Relaxed structures: BaPb on amorphous ZrO2

The learned potential PET-MAD made the oxide and the electrode by melting and quenching. DFT then relaxed the atoms toward forces of 0.1 eV/Å.

A periodic stack of oxide and electrode (Ba13O84Pb13Zr42), relaxed in r2SCAN:
152
Lattice="10.5 0 0 0 10.5 0 0 0 25.5555" pbc="T T T"
O 3.926 3.089 0.008
Zr 3.946 8.27 0.246
O 9.057 4.159 0.268
Zr 1.542 5.612 0.349
Zr 6.635 6.176 0.35
O 4.607 10.157 0.252
O 0.689 0.658 0.444
Zr 7.804 2.469 0.359
Zr 2.029 2.254 0.699
O 8.428 0.586 0.899
O 5.907 1.67 0.921
O 6.861 8.313 0.85
O 4.696 6.375 0.996
O 2.095 7.504 1.097
O 6.572 4.253 1.188
O 8.317 6.434 1.562
Zr 4.809 3.47 1.831
O 2.534 4.248 1.805
O 9.504 8.961 1.766
O 3.369 1.327 2.022
O 0.385 5.78 2.068
Zr 9.952 0.614 2.226
Zr 5.131 0.183 2.284
Zr 9.092 4.745 2.302
O 4.279 8.712 2.328
O 8.768 2.614 2.362
O 0.937 2.037 2.58
Zr 0.715 7.905 2.687
Zr 7.87 8.073 2.896
Zr 4.311 6.812 3.089
O 6.35 6.753 3.149
O 1.083 9.857 3.134
O 5.462 2.156 3.278
O 6.859 9.951 3.269
O 4.546 4.697 3.53
Zr 2.235 0.979 3.82
Zr 1.769 4.53 3.831
O 2.25 6.799 3.811
O 7.73 4.543 3.948
O 9.675 7.452 3.925
O 10.335 4.106 4.004
O 9.229 0.745 4.205
O 4.033 0.062 4.304
O 2.831 2.858 4.415
Zr 8.722 2.738 4.532
O 7.508 8.115 5.032
Zr 4.984 2.965 5.059
Zr 6.636 5.963 5.093
O 4.645 6.976 5.114
Zr 7.374 10.286 5.272
O 7.026 1.932 5.41
O 1.739 0.608 5.83
O 2.229 5.05 5.76
Zr 2.719 7.009 5.965
O 5.808 4.446 6.114
Zr 9.288 7.599 6.223
O 9.73 2.509 6.314
O 8.248 5.88 6.312
Zr 3.994 10.411 6.325
O 0.781 7.532 6.411
O 9.072 9.753 6.401
O 5.9 10.043 6.512
O 4.228 1.923 6.606
Zr 10.428 0.707 6.708
O 3.2 8.721 7.032
Ba 2.346 3.372 7.68
Ba 7.664 3.787 7.934
Ba 1.603 8.151 9.026
Pb 8.512 7.473 9.194
Pb 10.44 1.289 9.651
Pb 4.014 5.727 9.866
Pb 4.841 2.772 10.611
Ba 5.936 8.781 10.955
Pb 6.917 5.343 11.091
Pb 9.863 9.295 11.229
Pb 1.849 3.327 11.323
Ba 10.184 6.015 12.321
Ba 8.125 2.252 12.389
Ba 1.779 0.116 13.514
Pb 5.38 0.442 13.628
Ba 4.179 4.508 13.751
Pb 8.472 9.597 13.872
Pb 6.988 6.715 14.05
Pb 4.172 8.088 14.368
Pb 0.682 3.403 14.489
Pb 5.513 2.209 16.04
Ba 8.957 1.898 16.704
Ba 6.67 9.258 16.741
Ba 2.363 6.879 17.312
Ba 6.527 5.224 17.647
Ba 2.521 2.363 17.852
O 7.918 0.24 18.627
O 7.7 3.097 18.745
O 6.934 7.674 18.841
Zr 6.19 1.629 18.98
O 2.129 4.862 18.968
O 4.464 6.368 19.096
O 4.651 3.105 19.362
O 9.082 5.569 19.414
O 1.034 7.428 19.455
O 5.273 10.385 19.627
O 0.313 0.021 19.681
Zr 4.934 8.357 19.71
O 0.077 3.47 19.983
Zr 3.776 4.791 20.196
Zr 0.59 5.578 20.188
Zr 8.893 10.228 20.244
Zr 8.545 3.696 20.427
Zr 7.808 6.88 20.438
Zr 1.717 9.122 20.414
O 2.62 0.648 20.469
O 6.884 5.066 20.837
O 9.187 1.628 21.104
Zr 0.943 1.823 21.087
O 9.168 8.267 21.058
Zr 4.379 1.566 21.159
O 2.714 3.064 21.153
O 6.494 2.346 21.303
O 6.184 7.852 21.345
O 3.596 8.381 21.257
O 2.075 5.583 21.659
O 7.549 10.235 21.773
O 9.706 5.71 21.978
O 4.391 5.302 22.164
O 1.177 8.056 22.263
O 0.715 0.329 22.434
O 8.28 3.642 22.527
O 0.745 3.233 22.672
Zr 6.12 4.184 22.659
O 4.968 0.264 22.788
Zr 7.823 1.495 22.799
Zr 3.059 7.22 22.82
O 4.388 2.869 23.001
Zr 9.876 7.482 23.048
Zr 6.22 9.057 22.97
Zr 2.661 3.978 23.133
Zr 9.823 4.109 23.836
O 7.918 7.988 23.764
O 4.924 7.804 24.017
O 6.558 2.582 24.139
O 6.724 5.4 24.112
Zr 1.27 10.251 24.215
O 7.126 0.005 24.282
O 9.134 2.083 24.307
O 2.839 5.752 24.307
O 2.579 8.713 24.311
O 2.682 1.242 24.484
O 0.007 6.067 24.498
O 10.154 8.998 24.51
Zr 4.82 1.399 24.609
O 1.242 3.74 25.011
Zr 8.343 9.301 25.423

A periodic stack of oxide and electrode (Ba13O84Pb13Zr42), relaxed in r2SCAN:
152
Lattice="10.5 0 0 0 10.5 0 0 0 26.0308" pbc="T T T"
Zr 3.576 7.178 0.373
Zr 8.714 9.046 0.442
Zr 7.051 5.545 0.511
Zr 9.948 3.862 0.633
O 2.701 0.339 0.65
O 8.747 2.059 0.746
O 4.736 8.838 0.744
O 1.276 2.577 0.761
O 5.09 6.052 1.003
O 1.875 8.169 1.028
Zr 6.64 2.115 1.093
O 7.229 7.67 1.242
O 0.043 10.382 1.231
O 0.896 4.948 1.478
O 9.751 7.678 1.502
O 5.422 0.625 1.73
O 6.221 3.956 1.71
O 8.618 5.028 1.846
O 3.398 3.803 1.899
O 7.958 10.04 2.042
Zr 1.966 9.829 2.242
Zr 0.905 6.73 2.284
Zr 5.979 9.272 2.376
O 3.141 6.634 2.62
Zr 9.399 1.068 2.662
O 10.082 2.985 2.783
Zr 4.726 5.135 2.812
Zr 1.755 2.986 2.85
O 7.492 1.969 3.14
Zr 8.17 6.995 3.054
O 3.708 9.492 3.365
O 0.942 0.784 3.474
Zr 7.608 4.06 3.538
O 10.123 6.41 3.775
O 6.123 7.769 3.751
O 1.345 8.366 3.787
O 3.169 1.89 3.886
O 5.649 3.827 4.122
O 1.697 4.456 4.199
O 6.112 10.391 4.331
Zr 3.37 7.562 4.547
O 7.786 5.747 4.716
O 8.578 8.353 4.696
O 9.204 0.837 4.759
Zr 4.108 0.53 4.92
O 4.317 5.789 4.854
Zr 7.273 1.356 5.323
Zr 10.443 7.689 5.357
Zr 0.628 0.777 5.554
O 7.845 3.336 5.652
Zr 6.69 8.6 5.659
O 1.929 6.896 5.887
O 4.494 8.702 5.854
O 5.244 1.936 5.957
Zr 4.847 4.04 6.004
Zr 1.245 4.623 6.057
O 2.571 0.381 6.239
O 0.673 2.651 6.336
O 0.263 9.444 6.372
O 10.046 5.854 6.482
Zr 7.952 5.347 6.634
O 7.315 10.295 6.655
O 3.023 4.162 6.916
O 7.322 7.263 7.043
O 6.058 4.812 7.33
Ba 2.52 8.73 7.819
Ba 2.411 2.15 8.618
Ba 7.892 9.752 9.106
Ba 5.545 5.654 9.848
Pb 5.725 2.273 10.287
Pb 4.454 10.09 10.394
Pb 0.931 9.854 10.797
Pb 9.901 1.937 11.224
Ba 9.841 5.536 11.61
Ba 6.979 0.16 13.147
Ba 2.966 2.35 13.079
Pb 6.771 6.814 13.217
Ba 3.219 8.377 13.34
Pb 6.795 3.712 13.507
Pb 0.131 10.352 13.864
Pb 9.946 2.807 14.41
Pb 0.741 5.613 14.712
Pb 9.167 7.857 14.845
Pb 3.785 5.347 14.865
Pb 4.655 0.183 16.009
Pb 5.235 3.098 16.522
Ba 8.285 4.92 16.674
Ba 5.443 7.603 16.986
Ba 8.194 0.5 17.148
Ba 1.663 2.129 17.103
Ba 1.355 8.482 17.307
O 0.158 0.27 18.526
O 0.974 3.983 19.21
O 8.137 5.011 19.371
O 4.305 9.002 19.366
O 3.171 2.031 19.507
O 1.952 7.247 19.549
O 4.247 5.355 19.735
O 6.053 7.189 19.736
O 7.85 10.48 19.877
Zr 2.862 3.893 19.962
O 8.798 2.33 20.073
Zr 3.494 0.217 20.335
Zr 9.965 0.56 20.32
Zr 9.751 4.196 20.251
Zr 3.849 7.258 20.414
Zr 6.357 9.15 20.366
Zr 6.483 5.339 20.553
O 5.497 0.497 20.824
O 6.032 3.417 20.764
Zr 7.08 1.744 21.139
O 10.215 5.993 21.098
Zr 0.758 7.683 21.147
O 9.926 9.206 21.183
O 2.117 9.465 21.15
O 0.829 1.645 21.374
O 4.792 8.515 21.83
O 2.583 4.022 21.893
O 7.309 8.472 22.086
O 2.49 7.155 22.159
O 9.784 3.725 22.262
O 7.659 5.311 22.308
O 5.072 5.934 22.307
O 8.508 0.67 22.522
Zr 1.08 2.908 22.911
Zr 3.063 9.197 23.027
O 6.896 2.475 23.053
Zr 8.953 9.197 23.109
O 10.208 7.564 23.191
Zr 9.645 5.582 23.297
Zr 3.074 5.599 23.483
Zr 6.191 4.352 23.574
Zr 5.921 7.865 23.581
O 1.071 4.962 23.654
O 4.275 4.064 24.089
O 4.886 9.705 24.102
O 1.724 10.019 24.21
O 3.856 7.431 24.333
Zr 8.207 1.687 24.434
O 2.248 2.197 24.445
O 10.188 2.409 24.6
O 6.387 6.131 24.648
O 7.706 8.483 24.624
O 9.499 10.334 24.854
O 7.137 3.571 25.324
O 9.189 5.248 25.261
O 6.827 0.68 25.508
Zr 0.89 0.81 25.492
O 2.785 5.451 25.566
Zr 4.65 0.221 25.825
Zr 3.145 3.413 25.877
O 4.75 2.261 25.971
